Relaxed point defects in BeP2 (C2/c)

Each is one defect in a periodic cell, named by the atoms that it adds and removes. Nearby atoms may have rearranged, and its site needn't be the most stable one. Unless it was free, the lattice is the bulk crystal's, which may come from another functional.

Ti in place of one P atom (Be24P47Ti, charge -1, atomic moments summing to 1.5 μB), loosely relaxed in r2SCAN:
72
Lattice="0 10.0401 0 -7.535 0 -7.5187 -7.5261 5.0201 7.5156" pbc="T T T"
P -5.663 3.123 -5.625
Ti -8.168 5.427 -5.57
P -8.157 10.711 -5.647
Be -9.422 1.873 -4.357
Be -4.42 6.927 -4.362
P -6.902 9.403 -4.404
P -9.491 7.003 -4.327
Be -6.657 4.176 -4.104
P -8.163 3.117 -3.157
Be -10.703 5.661 -3.216
P -5.673 5.702 -3.176
Be -8.164 8.195 -3.187
Be -5.66 10.652 -3.215
P -10.648 10.696 -3.133
P -6.869 1.867 -1.881
P -1.905 1.877 -1.886
P -4.394 4.413 -1.89
P -9.405 4.458 -1.91
P -11.904 6.911 -1.9
P -6.968 6.921 -1.892
P -9.412 9.386 -1.872
P -4.387 9.454 -1.888
P -11.944 11.932 -1.873
P -0.614 3.123 -0.609
Be -5.659 3.168 -0.591
Be -8.139 5.637 -0.568
P -13.196 5.678 -0.634
P -3.109 5.69 -0.587
P -5.634 8.14 -0.618
Be -10.683 8.164 -0.582
Be -0.622 8.172 -0.577
Be -13.146 10.674 -0.558
P -8.172 10.676 -0.608
Be -3.124 10.661 -0.56
P -10.642 13.189 -0.619
Be -2.081 4.21 0.367
Be -11.909 4.45 0.538
Be -6.919 9.413 0.546
P -4.435 1.873 0.601
P -6.891 4.389 0.624
Be -14.42 6.894 0.574
P -9.417 6.909 0.594
Be -4.362 6.923 0.584
P -11.897 9.406 0.624
P -1.875 9.411 0.621
Be -9.395 11.925 0.569
P -14.39 11.96 0.587
P -3.114 3.122 1.84
P -13.099 13.234 1.831
P -10.633 5.592 1.868
P -5.638 5.7 1.87
P -8.114 8.155 1.853
P -3.222 8.236 1.9
P -5.688 10.616 1.879
P -10.665 10.722 1.876
P -8.2 13.184 1.891
P -4.399 4.382 3.113
P -11.877 6.894 3.141
P -9.413 9.404 3.116
P -6.898 11.935 3.148
Be -9.39 4.392 3.199
Be -6.913 6.899 3.174
Be -4.406 9.478 3.203
Be -10.649 8.187 4.334
Be -8.167 10.652 4.315
Be -5.626 13.189 4.327
P -8.137 5.649 4.361
P -5.668 8.169 4.357
P -10.676 13.158 4.364
P -6.897 4.358 5.626
P -6.892 9.472 5.646
P -9.345 11.931 5.633

Ti in place of one P atom (Be24P47Ti, charge +1, atomic moments summing to 1.4 μB), loosely relaxed in r2SCAN:
72
Lattice="0 10.0401 0 -7.535 0 -7.5187 -7.5261 5.0201 7.5156" pbc="T T T"
P -8.15 5.585 -5.655
P -5.681 3.102 -5.606
P -8.147 10.693 -5.62
P -9.39 6.877 -4.386
P -6.903 9.388 -4.373
Be -9.402 1.842 -4.297
Be -6.856 4.42 -4.338
Be -4.428 6.889 -4.3
Be -10.674 5.621 -3.216
Be -8.138 8.114 -3.213
Be -5.605 10.634 -3.232
P -8.104 3.132 -3.135
P -5.634 5.651 -3.101
P -10.681 10.614 -3.118
P -6.635 1.964 -1.898
P -9.368 4.446 -1.883
P -4.344 4.376 -1.865
P -11.909 6.852 -1.902
P -6.951 6.891 -1.863
P -9.518 9.146 -1.893
P -4.369 9.461 -1.885
P -11.977 11.883 -1.859
P -1.908 1.878 -1.836
Ti -8.814 11.321 -1.305
P -0.597 3.118 -0.588
P -13.185 5.607 -0.638
P -3.127 5.693 -0.629
Be -10.763 8.071 -0.556
P -5.67 8.191 -0.63
Be -0.639 8.165 -0.57
P -10.625 13.141 -0.645
Be -5.567 3.214 -0.539
Be -8.125 5.631 -0.529
Be -13.174 10.628 -0.528
Be -3.111 10.64 -0.534
Be -6.945 9.457 0.53
P -4.371 1.897 0.615
Be -11.921 4.389 0.593
P -6.86 4.391 0.645
Be -1.882 4.405 0.551
Be -14.401 6.863 0.584
P -9.43 6.887 0.589
Be -4.389 6.919 0.569
P -11.926 9.365 0.639
P -1.862 9.39 0.647
P -14.442 11.925 0.6
Be -9.552 12.071 0.904
P -8.13 8.175 1.82
P -5.676 10.64 1.837
P -3.065 3.123 1.891
P -10.635 5.59 1.887
P -5.626 5.7 1.893
P -3.168 8.147 1.895
P -10.708 10.652 1.934
P -13.137 13.153 1.878
P -8.145 13.223 1.957
P -4.384 4.366 3.129
P -11.869 6.889 3.149
P -9.404 9.375 3.139
Be -9.388 4.434 3.243
Be -6.918 6.903 3.172
Be -4.411 9.397 3.155
P -6.868 11.912 3.168
Be -8.159 10.638 4.319
Be -5.621 13.184 4.333
P -8.137 5.675 4.409
Be -10.631 8.149 4.353
P -5.663 8.141 4.37
P -10.667 13.164 4.37
P -6.905 4.325 5.633
P -6.892 9.447 5.645
P -9.343 11.928 5.62

Ti in place of one P atom (Be24P47Ti, charge +3), relaxed in r2SCAN:
72
Lattice="0 10.0401 0 -7.535 0 -7.5187 -7.5261 5.0201 7.5156" pbc="T T T"
P -6.947 6.924 -6.907
P -8.174 5.603 -5.657
P -5.705 3.163 -5.632
P -8.198 10.739 -5.631
P -9.466 6.866 -4.412
P -6.933 9.424 -4.41
Be -9.445 1.885 -4.311
Be -6.919 4.429 -4.321
Be -4.411 6.892 -4.349
Be -5.577 10.781 -3.283
P -8.173 3.141 -3.158
Be -10.717 5.611 -3.195
P -5.638 5.668 -3.155
Be -8.276 8.088 -3.247
P -10.663 10.694 -3.102
P -1.927 1.899 -1.853
P -6.85 1.971 -1.852
P -9.411 4.432 -1.886
P -4.391 4.392 -1.88
P -11.921 6.878 -1.899
P -6.955 6.872 -1.87
P -4.35 9.478 -1.898
Ti -7.174 9.689 -1.899
P -9.492 9.365 -1.8
P -11.97 11.915 -1.846
P -3.18 5.722 -0.655
Be -5.619 3.194 -0.572
P -0.633 3.151 -0.595
P -13.215 5.651 -0.634
Be -10.745 8.111 -0.584
P -5.638 8.164 -0.632
Be -0.655 8.183 -0.573
P -10.64 13.153 -0.627
Be -8.177 5.612 -0.534
Be -13.182 10.661 -0.542
Be -3.112 10.688 -0.525
Be -1.924 4.434 0.544
P -4.393 1.918 0.608
Be -11.943 4.418 0.55
P -6.884 4.389 0.627
Be -14.425 6.908 0.574
P -9.449 6.9 0.588
P -11.93 9.398 0.61
P -1.879 9.403 0.642
Be -4.374 6.888 0.668
Be -9.501 12.024 0.719
Be -6.716 9.234 0.884
P -3.094 3.154 1.872
P -10.667 5.599 1.865
P -5.663 5.681 1.912
P -8.166 8.114 1.889
P -3.198 8.2 1.916
P -10.668 10.676 1.868
P -5.619 10.69 1.918
P -13.148 13.164 1.873
P -8.168 13.184 1.903
P -4.411 4.364 3.134
P -11.864 6.967 3.101
P -9.415 9.408 3.136
Be -9.396 4.441 3.2
Be -6.924 6.878 3.222
P -6.894 11.94 3.182
Be -4.379 9.438 3.253
Be -10.638 8.184 4.347
Be -8.173 10.655 4.322
P -10.68 13.175 4.325
P -8.16 5.664 4.412
P -5.678 8.16 4.376
Be -5.634 13.192 4.356
P -6.92 4.344 5.648
P -6.91 9.467 5.65
P -9.381 11.958 5.618

Ti in place of one P atom (Be24P47Ti, atomic moments summing to 0.8 μB), loosely relaxed in r2SCAN:
72
Lattice="0 10.0401 0 -7.535 0 -7.5187 -7.5261 5.0201 7.5156" pbc="T T T"
P -8.155 5.589 -5.677
P -5.675 3.116 -5.613
P -8.155 10.703 -5.632
P -9.397 6.873 -4.403
P -6.907 9.393 -4.39
Be -9.413 1.858 -4.313
Be -6.86 4.437 -4.348
Be -4.422 6.894 -4.31
Be -5.608 10.647 -3.251
P -8.116 3.163 -3.168
Be -10.676 5.621 -3.207
Be -8.151 8.113 -3.238
P -10.708 10.625 -3.16
P -5.643 5.677 -3.099
P -3.163 8.164 -3.142
P -6.61 2.016 -1.952
P -9.571 9.119 -1.959
P -9.375 4.435 -1.872
P -4.36 4.394 -1.861
P -11.919 6.857 -1.903
P -6.967 6.917 -1.862
P -4.402 9.475 -1.879
P -1.919 1.875 -1.834
P -11.948 11.893 -1.847
Ti -8.741 11.242 -1.419
P -0.607 3.123 -0.591
P -13.174 5.593 -0.636
P -3.155 5.724 -0.627
Be -10.77 8.078 -0.563
Be -0.648 8.174 -0.577
P -5.765 8.281 -0.6
P -10.526 13.053 -0.601
Be -5.583 3.23 -0.539
Be -8.13 5.637 -0.536
Be -13.162 10.635 -0.534
Be -3.135 10.648 -0.534
Be -7.208 9.722 0.437
Be -1.903 4.418 0.539
P -4.402 1.899 0.614
Be -11.873 4.35 0.566
Be -14.395 6.867 0.578
P -9.422 6.908 0.582
Be -4.445 6.967 0.556
P -11.912 9.384 0.645
P -1.877 9.396 0.64
P -14.442 11.934 0.585
P -6.882 4.39 0.657
Be -9.221 11.753 0.831
P -8.131 8.216 1.811
P -5.725 10.637 1.825
P -3.084 3.131 1.877
P -10.625 5.596 1.868
P -5.642 5.708 1.892
P -3.184 8.151 1.888
P -10.683 10.675 1.941
P -13.132 13.158 1.862
P -8.158 13.202 1.975
P -4.39 4.379 3.129
P -11.867 6.887 3.134
Be -4.442 9.411 3.131
Be -9.393 4.429 3.234
Be -6.937 6.925 3.159
P -9.42 9.368 3.16
P -6.853 11.925 3.197
Be -8.166 10.644 4.326
P -8.147 5.683 4.4
Be -10.647 8.148 4.365
P -5.675 8.146 4.366
Be -5.607 13.192 4.356
P -6.914 4.334 5.629
P -6.895 9.453 5.649
P -9.361 11.944 5.619

Ti in place of one P atom (Be24P47Ti, charge +2, atomic moments summing to 0.7 μB), loosely relaxed in r2SCAN:
72
Lattice="0 10.0401 0 -7.535 0 -7.5187 -7.5261 5.0201 7.5156" pbc="T T T"
P -6.944 6.923 -6.907
P -8.173 5.606 -5.652
P -5.704 3.156 -5.626
P -8.191 10.737 -5.632
P -9.455 6.874 -4.395
Be -4.412 6.894 -4.354
P -6.939 9.423 -4.398
Be -9.448 1.886 -4.313
Be -6.915 4.427 -4.318
Be -5.595 10.778 -3.264
P -8.173 3.144 -3.161
Be -10.715 5.614 -3.195
P -5.633 5.667 -3.154
Be -8.271 8.103 -3.222
P -10.666 10.689 -3.108
P -1.928 1.894 -1.85
P -9.413 4.437 -1.89
P -4.384 4.392 -1.877
P -11.919 6.883 -1.903
P -6.948 6.871 -1.864
P -4.351 9.468 -1.888
P -11.971 11.919 -1.855
P -6.857 1.988 -1.844
P -9.503 9.386 -1.788
Ti -7.154 9.676 -1.801
P -0.626 3.144 -0.596
Be -5.618 3.193 -0.58
P -13.205 5.646 -0.636
P -3.167 5.716 -0.646
Be -10.737 8.117 -0.589
P -5.627 8.15 -0.605
Be -0.655 8.182 -0.57
P -10.631 13.144 -0.63
Be -8.173 5.611 -0.535
Be -13.176 10.662 -0.542
Be -3.116 10.682 -0.525
Be -11.932 4.41 0.549
Be -1.916 4.428 0.547
P -4.403 1.912 0.607
P -6.882 4.388 0.627
Be -14.418 6.9 0.574
P -9.446 6.903 0.587
P -11.93 9.392 0.614
P -1.88 9.403 0.644
Be -4.373 6.889 0.663
Be -9.466 11.986 0.674
Be -6.849 9.354 0.769
P -3.099 3.147 1.867
P -10.665 5.602 1.867
P -5.663 5.684 1.913
P -8.152 8.12 1.886
P -3.195 8.195 1.92
P -10.66 10.678 1.862
P -5.632 10.663 1.91
P -13.15 13.171 1.87
P -8.17 13.171 1.893
P -4.41 4.365 3.132
P -11.871 6.954 3.116
P -9.415 9.403 3.135
Be -9.394 4.434 3.194
Be -6.93 6.884 3.214
Be -4.386 9.443 3.243
P -6.889 11.936 3.178
Be -10.638 8.183 4.347
Be -8.174 10.657 4.32
P -10.681 13.175 4.326
P -8.158 5.662 4.411
P -5.679 8.16 4.375
Be -5.635 13.193 4.354
P -6.92 4.343 5.647
P -6.909 9.47 5.649
P -9.38 11.956 5.618

Ti in place of one P atom (Be24P47Ti, charge -2, atomic moments summing to 0.6 μB), loosely relaxed in r2SCAN:
72
Lattice="0 10.0401 0 -7.535 0 -7.5187 -7.5261 5.0201 7.5156" pbc="T T T"
P -5.735 3.142 -5.614
P -8.219 10.723 -5.625
Ti -7.068 7.113 -4.642
P -4.414 1.889 -4.357
P -9.461 6.924 -4.389
Be -9.448 1.87 -4.343
Be -6.831 4.301 -4.233
P -7.133 9.518 -4.18
P -8.167 3.123 -3.181
P -5.689 5.621 -3.19
Be -10.686 5.656 -3.222
Be -5.713 10.67 -3.175
P -10.673 10.691 -3.115
Be -8.421 8.289 -3.033
P -6.864 1.925 -1.862
P -1.91 1.857 -1.873
P -9.404 4.435 -1.939
P -11.91 6.882 -1.899
P -6.968 6.885 -1.933
P -4.401 9.452 -1.905
P -11.969 11.928 -1.878
P -4.289 4.35 -1.792
P -9.531 9.427 -1.737
Be -5.644 3.173 -0.557
Be -8.166 5.616 -0.585
P -13.21 5.652 -0.627
P -3.059 5.722 -0.562
P -5.647 8.142 -0.644
Be -0.626 8.133 -0.575
Be -13.137 10.597 -0.613
Be -3.128 10.638 -0.554
P -8.169 10.706 -0.585
P -10.625 13.188 -0.644
Be -10.744 8.131 -0.519
Be -2.021 4.228 0.392
Be -11.885 4.429 0.492
Be -6.915 9.411 0.541
P -14.475 11.751 0.474
P -4.423 1.878 0.608
P -6.894 4.39 0.622
Be -14.428 6.868 0.592
P -9.436 6.882 0.599
Be -4.373 6.925 0.573
P -11.931 9.37 0.648
P -1.878 9.389 0.621
Be -9.409 11.926 0.584
P -12.853 12.876 1.466
P -8.093 8.108 1.84
P -3.108 3.134 1.869
P -10.684 5.588 1.882
P -5.64 5.699 1.858
P -3.218 8.208 1.897
P -5.672 10.605 1.894
P -10.637 10.656 1.875
P -8.207 13.187 1.891
P -4.409 4.387 3.109
P -9.386 9.336 3.11
Be -11.895 11.826 3.099
P -6.901 11.928 3.149
Be -9.417 4.393 3.201
Be -6.917 6.851 3.16
Be -4.4 9.441 3.209
Be -10.638 8.148 4.347
P -5.665 8.113 4.32
Be -8.171 10.625 4.296
P -10.721 13.137 4.321
Be -5.632 13.186 4.325
P -8.141 5.619 4.38
P -6.9 4.321 5.638
P -6.874 9.428 5.593
P -9.351 11.939 5.595
P -8.113 8.126 6.89
